Relaxed structures: Li4BaAs2

In Li4BaAs2, every As atom was replaced by P or Sb. Each began in the structure of Li4BaAs2, and the atoms and the lattice relaxed within its symmetry.

Li4BaP2 (R-3m), relaxed in r2SCAN (VASP):
{"group": "R-3m", "cell": {"a": 4.346, "c": 24.541}, "sites": [["Ba", "3a", 0, 0, 0], ["Li", "6c", 0, 0, 0.1381], ["Li", "6c", 0, 0, 0.4349], ["P", "6c", 0, 0, 0.2417]]}

Li4BaP2 (R-3m), held on the lattice of Li4BaAs2, relaxed in r2SCAN (VASP):
{"group": "R-3m", "cell": {"a": 4.459, "c": 25.048}, "sites": [["Ba", "3a", 0, 0, 0], ["Li", "6c", 0, 0, 0.1386], ["Li", "6c", 0, 0, 0.4333], ["P", "6c", 0, 0, 0.2423]]}

Li4BaP2 (R-3m), held on the lattice of Li4BaAs2, relaxed in PBEsol (Quantum ESPRESSO):
{"group": "R-3m", "cell": {"a": 4.441, "c": 24.758}, "sites": [["Ba", "3a", 0, 0, 0], ["Li", "6c", 0, 0, 0.139], ["Li", "6c", 0, 0, 0.4338], ["P", "6c", 0, 0, 0.243]]}
